Relaxed structures: C2/c Lu2SiO5(20-1) on I-42d CuGaS2(110)

2 cells of Lu2SiO5(20-1) on 3 of CuGaS2(110), with [010] along [1-11]; the film is strained by +5.0% and −2.0% in the plane and −0.8% along its normal. The learned potential PET-MAD placed the film on the substrate, for up to three pairs of terminations. DFT then relaxed up to 6 Å on each side of the interface, with the rest of the substrate held and the rest of the film rigid, and the same atoms of each slab alone.

The interface (36 Cu, 36 Ga, 48 Lu, 120 O, 72 S and 24 Si atoms), relaxed in r2SCAN+rVV10:
336
Lattice="6.4373 0 0 0.2435 18.2918 0 0 0 56" pbc="T T F"
S 3.248 2.337 6.719
S 1.183 8.434 6.719
S 5.556 14.531 6.719
S 5.389 5.406 7.043
S 3.324 11.504 7.043
S 1.26 17.601 7.043
Ga 2.929 0.373 7.564
Cu 5.068 3.237 7.572
Ga 0.864 6.47 7.564
Cu 3.003 9.334 7.572
Ga 5.237 12.568 7.564
Cu 0.939 15.431 7.572
Cu 2.353 2.87 8.74
Cu 0.289 8.968 8.74
Cu 4.661 15.065 8.74
S 2.195 5.25 8.918
Ga 4.312 6.092 8.916
S 6.568 11.347 8.918
Ga 2.247 12.189 8.916
S 4.503 17.445 8.918
Ga 6.62 18.287 8.916
S 0.088 2.283 8.951
S 4.461 8.38 8.951
S 2.397 14.477 8.951
S 3.263 2.287 10.785
Ga 5.424 3.061 10.795
S 5.42 5.346 10.802
Cu 1.143 6.093 10.78
S 1.199 8.384 10.785
Ga 3.359 9.158 10.795
S 3.355 11.443 10.802
Cu 5.516 12.19 10.78
S 5.572 14.482 10.785
Ga 1.295 15.255 10.795
S 1.29 17.541 10.802
Cu 3.451 18.287 10.78
Cu 0 0 12.671
S 6.467 2.285 12.673
Ga 2.186 3.049 12.671
S 2.218 5.337 12.669
Cu 4.373 6.097 12.671
S 4.402 8.382 12.673
Ga 0.122 9.146 12.671
S 0.153 11.434 12.669
Cu 2.308 12.194 12.671
S 2.337 14.48 12.673
Ga 4.495 15.243 12.671
S 4.526 17.531 12.669
Ga 3.219 0 14.547
S 3.25 2.288 14.548
Cu 5.405 3.049 14.547
S 5.434 5.334 14.545
Ga 1.154 6.097 14.547
S 1.185 8.385 14.548
Cu 3.34 9.146 14.547
S 3.37 11.431 14.545
Ga 5.527 12.194 14.547
S 5.558 14.482 14.548
Cu 1.276 15.243 14.547
S 1.305 17.528 14.545
Ga 0 0 16.422
S 0.031 2.288 16.421
Cu 2.186 3.049 16.422
S 2.216 5.334 16.424
Ga 4.373 6.097 16.422
S 4.404 8.385 16.421
Cu 0.122 9.146 16.422
S 6.588 11.431 16.424
Ga 2.308 12.194 16.422
S 2.34 14.482 16.421
Cu 4.495 15.243 16.422
S 4.524 17.528 16.424
Cu 3.219 0 18.298
S 3.248 2.285 18.297
Ga 5.405 3.049 18.298
S 5.436 5.337 18.3
Cu 1.154 6.097 18.298
S 1.183 8.382 18.297
Ga 3.34 9.146 18.298
S 3.372 11.434 18.3
Cu 5.527 12.194 18.298
S 5.556 14.48 18.297
Ga 1.276 15.243 18.298
S 1.307 17.531 18.3
Cu 0 0 20.174
S 6.467 2.285 20.176
Ga 2.186 3.049 20.174
S 2.218 5.337 20.172
Cu 4.373 6.097 20.174
S 4.402 8.382 20.176
Ga 0.122 9.146 20.174
S 0.153 11.434 20.172
Cu 2.308 12.194 20.174
S 2.337 14.48 20.176
Ga 4.495 15.243 20.174
S 4.526 17.531 20.172
Ga 3.219 0 22.05
Cu 5.405 3.049 22.05
S 5.434 5.334 22.048
Ga 1.154 6.097 22.05
Cu 3.34 9.146 22.05
S 3.37 11.431 22.048
Ga 5.527 12.194 22.05
Cu 1.276 15.243 22.05
S 1.305 17.528 22.048
S 3.25 2.288 22.052
S 1.185 8.385 22.052
S 5.558 14.482 22.052
Cu 2.106 3.023 23.895
S 2.288 5.307 23.921
Ga 4.431 6.12 23.93
S 4.469 8.401 23.895
Cu 0.182 9.157 23.948
S 0.188 11.435 23.919
Ga 2.322 12.235 23.906
Cu 4.441 15.216 23.932
S 4.463 17.517 23.931
Ga 6.621 18.282 23.905
S 6.378 2.281 23.953
S 2.249 14.52 23.984
Cu 3.133 0.069 25.73
S 5.647 5.34 25.743
S 1.344 8.197 25.663
S 3.525 11.447 25.7
Ga 5.223 3.083 25.778
Ga 3.401 9.173 25.761
Ga 1.069 15.247 25.849
S 1.194 17.556 25.825
S 3.048 2.368 25.891
Cu 5.697 12.143 25.924
S 5.377 14.441 25.894
Cu 1.561 5.932 26.051
Cu 2.103 12.347 27.141
Cu 5.893 0.182 27.205
Cu 4.248 6.258 27.177
Ga 0.308 8.764 27.575
S 0.385 11.052 27.56
Ga 4.197 15.487 27.586
S 6.189 2.397 27.733
S 4.447 8.462 27.658
S 4.146 17.72 27.742
Ga 1.921 3.226 27.75
S 2.053 14.468 27.765
S 2.514 5.353 28.125
O 0.691 7.513 28.863
O 4.723 15.082 29.303
O 2.29 2.727 29.529
Lu 4.491 3.435 29.944
O 5.108 11.949 29.881
Lu 0.702 12.336 29.922
O 6.071 5.138 30.052
Si 0.136 6.722 30.156
Lu 4.98 9.883 30.227
O 2.515 16.752 30.248
Lu 2.251 0.642 30.254
O 4.261 1.237 30.288
O 0.611 10.128 30.404
O 3.054 8.915 30.517
Si 3.717 15.67 30.469
O 0.452 18.247 30.551
O 5.381 7.641 30.781
Lu 3.461 6.773 31.008
O 2.532 11.557 30.975
Lu 0.523 15.932 30.986
O 6.072 2.587 31.134
Si 2.034 10.006 31.146
Si 5.582 0.995 31.188
Lu 1.301 3.921 31.237
O 2.92 14.446 31.172
O 1.32 6.579 31.306
O 3.452 4.554 31.432
O 6.559 13.761 31.403
O 4.853 16.376 31.39
Lu 4.26 12.826 31.553
O 1.949 1.8 32.109
O 4.892 10.76 32.214
O 5.188 0.507 32.672
O 1.87 9.559 32.684
O 3.438 6.821 33.113
O 0.496 16.001 33.082
O 1.458 4.567 33.4
Lu 1.289 7.574 33.391
Lu 4.662 16.742 33.439
O 4.881 13.884 33.505
Lu 0.565 13.822 33.559
Si 2.206 1.395 33.659
Lu 3.588 4.627 33.691
Si 5.52 10.477 33.663
O 2.929 18.114 33.769
O 6.018 8.929 33.862
O 2.532 12.865 33.853
O 5.509 3.717 33.956
O 0.201 11.579 34.09
O 3.273 2.447 34.296
O 6.211 6.298 34.347
O 3.109 15.491 34.411
Lu 5.252 1.56 34.51
Si 0.228 4.727 34.479
Lu 2.165 10.689 34.488
Si 3.596 13.932 34.504
O 0.948 1.409 34.72
O 4.288 10.555 34.72
Lu 4.488 7.756 34.828
Lu 1.391 16.902 34.828
O 2.309 8.427 35.027
O 5.649 17.573 35.027
O 3.858 5.68 35.637
O 0.761 14.826 35.637
O 0.623 4.316 36
O 3.963 13.461 36
O 5.448 1.581 36.605
O 2.351 10.726 36.605
Lu 1.198 2.24 36.8
Lu 4.539 11.386 36.8
O 4.259 8.577 36.915
O 1.162 17.723 36.915
Si 3.489 5.25 37.15
Lu 2.125 8.48 37.153
Si 0.392 14.396 37.15
Lu 5.466 17.626 37.153
O 2.922 3.725 37.316
O 0.172 7.534 37.312
O 6.262 12.871 37.316
O 3.512 16.68 37.312
O 2.766 0.971 37.751
O 2.425 6.304 37.775
O 6.106 10.117 37.751
O 5.765 15.45 37.775
Lu 0.468 5.357 37.922
Si 5.541 8.592 37.922
Lu 3.809 14.503 37.922
Si 2.444 17.738 37.922
O 4.772 5.255 38.156
O 1.675 14.401 38.156
Lu 4.491 2.453 38.268
Lu 1.394 11.599 38.268
O 0.242 3.108 38.469
O 3.582 12.254 38.469
O 5.061 0.381 39.072
O 1.964 9.527 39.072
O 5.164 8.169 39.436
O 2.067 17.314 39.436
O 0.269 5.413 40.047
O 3.609 14.559 40.047
Lu 4.527 6.091 40.24
Lu 1.431 15.237 40.24
O 4.726 3.265 40.35
O 1.629 12.411 40.35
Lu 0.413 3.177 40.596
Si 2.33 9.09 40.583
Lu 3.753 12.323 40.596
Si 5.671 18.236 40.583
O 2.841 7.549 40.735
O 6.182 16.695 40.735
O 2.362 2.248 40.757
O 5.702 11.394 40.757
O 0.069 0.988 41.206
O 2.94 4.835 41.205
O 3.409 10.134 41.206
O 6.281 13.981 41.205
Lu 2.022 0.063 41.356
Si 3.448 3.293 41.363
Lu 5.362 9.209 41.356
Si 0.351 12.439 41.363
O 1.05 9.101 41.594
O 4.391 18.247 41.594
Lu 1.25 6.302 41.702
Lu 4.59 15.448 41.702
O 5.508 6.973 41.902
O 2.411 16.119 41.902
O 0.62 4.226 42.512
O 3.961 13.372 42.512
O 3.822 2.861 42.875
O 0.725 12.007 42.875
O 2.21 0.126 43.48
O 5.551 9.272 43.48
Lu 4.397 0.785 43.674
Lu 1.301 9.931 43.674
O 1.021 7.123 43.789
O 4.361 16.269 43.789
Si 0.25 3.796 44.025
Lu 5.325 7.026 44.028
Si 3.591 12.942 44.025
Lu 2.228 16.172 44.028
O 6.161 2.252 44.133
O 3.363 6.084 44.124
O 3.064 11.398 44.133
O 0.266 15.23 44.124
O 5.569 4.824 44.593
O 2.835 8.694 44.635
O 2.472 13.97 44.593
O 6.175 17.84 44.635
Si 2.322 7.135 44.771
Si 5.662 16.281 44.771
Lu 3.657 3.833 44.862
Lu 0.56 12.979 44.862
O 1.537 3.983 45.009
O 4.878 13.128 45.009
Lu 1.216 0.984 45.132
Lu 4.557 10.13 45.132
O 3.43 1.617 45.455
O 0.334 10.762 45.455
O 5.106 8.132 45.977
O 2.009 17.277 45.977
O 2.063 6.742 46.314
O 5.403 15.888 46.314
O 1.101 2.161 46.929
O 4.441 11.306 46.929
O 3.512 3.849 47.098
O 0.415 12.995 47.098
Lu 1.329 4.634 47.252
O 6.046 5.998 47.277
Lu 4.669 13.78 47.252
O 2.949 15.144 47.277
Si 5.622 7.573 47.404
Si 2.525 16.719 47.404
Lu 3.342 1.635 47.703
Lu 0.245 10.781 47.703
O 0.335 8.565 47.946
O 3.675 17.711 47.946
Lu 2.355 7.764 48.163
Lu 5.695 16.91 48.163
O 5.572 0.989 48.366
Si 0.377 2.065 48.429
O 2.475 10.135 48.366
Si 3.717 11.21 48.429
Lu 4.467 5.093 48.479
O 4.425 7.404 48.483
Lu 1.37 14.238 48.479
O 1.328 16.549 48.483
O 6.17 3.59 48.612
O 3.073 12.736 48.612
O 2.379 5.719 48.798
O 5.72 14.865 48.798
O 1.762 1.806 49.23
O 5.102 10.952 49.23

The strained slab of C2/c Lu2SiO5(20-1) alone (48 Lu, 120 O and 24 Si atoms), relaxed in r2SCAN+rVV10:
192
Lattice="6.4373 0 0 0.2435 18.2918 0 0 0 33.6" pbc="T T F"
O 6.368 7.882 6.844
O 3.272 17.028 6.843
O 2.55 2.769 7.343
O 5.891 11.915 7.343
O 4.569 1.113 7.677
Lu 4.555 3.371 7.747
O 5.723 5.349 7.721
O 1.472 10.259 7.677
Lu 1.458 12.517 7.747
O 2.625 14.496 7.721
Lu 2.527 0.595 7.899
Si 0.258 6.713 7.885
Lu 5.867 9.742 7.899
Si 3.598 15.86 7.885
O 1.782 6.181 8.227
O 3.803 8.928 8.234
O 5.122 15.327 8.227
O 0.705 18.074 8.234
Si 5.791 0.879 8.717
O 6.272 2.476 8.738
Si 2.694 10.025 8.717
O 3.175 11.622 8.738
Lu 3.944 6.683 8.758
Lu 0.847 15.829 8.758
Lu 1.541 3.82 8.852
Lu 4.881 12.965 8.852
O 3.637 4.455 9.25
O 0.54 13.601 9.25
O 6.109 7.411 9.288
O 3.012 16.559 9.288
O 2.156 1.718 9.792
O 5.496 10.865 9.792
O 5.181 0.395 10.144
O 2.084 9.54 10.144
O 3.43 6.809 10.736
O 0.334 15.955 10.736
Lu 1.26 7.561 10.933
Lu 4.6 16.707 10.933
O 1.466 4.633 10.982
O 4.807 13.778 10.982
Si 2.283 1.377 11.362
Lu 3.59 4.567 11.406
Si 5.624 10.523 11.362
Lu 0.493 13.713 11.406
O 5.537 3.68 11.558
O 6.15 8.998 11.63
O 2.44 12.826 11.558
O 3.054 18.144 11.63
O 3.291 2.456 12.043
O 6.213 6.302 11.987
O 0.194 11.602 12.044
O 3.116 15.448 11.987
Lu 5.258 1.478 12.084
Si 0.229 4.729 12.064
Lu 2.161 10.623 12.084
Si 3.569 13.875 12.064
O 0.952 1.41 12.301
O 4.292 10.556 12.301
Lu 4.492 7.757 12.409
Lu 1.395 16.903 12.409
O 2.312 8.428 12.609
O 5.653 17.574 12.609
O 3.862 5.681 13.219
O 0.765 14.827 13.219
O 0.627 4.316 13.582
O 3.967 13.462 13.582
O 5.452 1.581 14.187
O 2.355 10.727 14.187
Lu 1.202 2.24 14.381
Lu 4.542 11.386 14.381
O 4.263 8.577 14.496
O 1.166 17.723 14.496
Si 3.492 5.25 14.732
Lu 2.129 8.48 14.735
Si 0.395 14.396 14.732
Lu 5.47 17.626 14.735
O 2.926 3.725 14.898
O 0.176 7.534 14.893
O 6.266 12.871 14.898
O 3.516 16.68 14.893
O 2.77 0.971 15.333
O 6.11 10.117 15.333
O 2.428 6.305 15.357
O 5.769 15.451 15.357
Lu 0.472 5.358 15.504
Si 5.545 8.592 15.504
Lu 3.812 14.504 15.504
Si 2.448 17.738 15.504
O 4.776 5.256 15.737
O 1.679 14.402 15.737
Lu 4.494 2.454 15.85
Lu 1.397 11.6 15.85
O 0.245 3.109 16.051
O 3.586 12.255 16.051
O 5.065 0.382 16.654
O 1.968 9.527 16.654
O 5.167 8.169 17.017
O 2.071 17.315 17.017
O 0.272 5.413 17.628
O 3.613 14.559 17.628
Lu 4.531 6.092 17.821
Lu 1.434 15.238 17.821
O 4.73 3.266 17.932
O 1.633 12.412 17.932
Lu 0.416 3.177 18.177
Si 2.334 9.091 18.165
Lu 3.757 12.323 18.177
Si 5.675 18.236 18.165
O 2.365 2.248 18.338
O 2.845 7.549 18.316
O 5.706 11.394 18.338
O 6.186 16.695 18.316
O 0.072 0.989 18.787
O 2.944 4.835 18.786
O 3.413 10.134 18.787
O 6.285 13.981 18.786
Lu 2.026 0.064 18.938
Si 3.452 3.293 18.945
Lu 5.366 9.21 18.938
Si 0.355 12.439 18.945
O 1.054 9.101 19.176
O 4.395 18.247 19.176
Lu 1.254 6.303 19.284
Lu 4.594 15.448 19.284
O 5.512 6.974 19.484
O 2.415 16.119 19.484
O 0.624 4.227 20.093
O 3.964 13.373 20.093
O 3.826 2.862 20.456
O 0.729 12.008 20.456
O 2.214 0.127 21.061
O 5.554 9.273 21.061
Lu 4.401 0.786 21.256
Lu 1.304 9.932 21.256
O 1.024 7.123 21.371
O 4.365 16.269 21.371
Si 0.254 3.796 21.606
Lu 5.328 7.026 21.61
Si 3.595 12.942 21.606
Lu 2.232 16.172 21.61
O 6.164 2.252 21.714
O 3.366 6.084 21.706
O 3.067 11.398 21.714
O 0.27 15.23 21.706
O 5.572 4.825 22.175
O 2.838 8.694 22.216
O 2.476 13.971 22.175
O 6.179 17.84 22.216
Lu 3.661 3.834 22.444
Si 2.326 7.136 22.353
Lu 0.564 12.979 22.444
Si 5.666 16.282 22.353
O 1.541 3.983 22.59
O 4.881 13.129 22.59
Lu 1.22 0.984 22.713
Lu 4.561 10.13 22.713
O 3.434 1.617 23.036
O 0.337 10.763 23.036
O 5.11 8.132 23.558
O 2.013 17.278 23.558
O 2.067 6.743 23.895
O 5.407 15.889 23.895
O 1.104 2.161 24.51
O 4.445 11.307 24.51
O 3.516 3.849 24.68
O 0.419 12.995 24.68
Lu 1.332 4.635 24.834
Lu 4.673 13.781 24.834
O 6.05 5.998 24.859
O 2.953 15.144 24.859
Si 5.626 7.574 24.985
Si 2.529 16.72 24.985
Lu 3.346 1.636 25.285
Lu 0.249 10.782 25.285
O 0.339 8.566 25.527
O 3.679 17.711 25.527
Lu 2.359 7.765 25.744
Lu 5.699 16.91 25.744
O 5.576 0.989 25.948
O 2.479 10.135 25.948
Si 0.38 2.065 26.011
Si 3.721 11.211 26.011
Lu 4.47 5.093 26.061
O 4.429 7.404 26.065
Lu 1.373 14.239 26.061
O 1.332 16.55 26.065
O 6.173 3.59 26.193
O 3.076 12.736 26.193
O 2.383 5.72 26.38
O 5.723 14.866 26.38
O 1.766 1.806 26.811
O 5.106 10.952 26.811
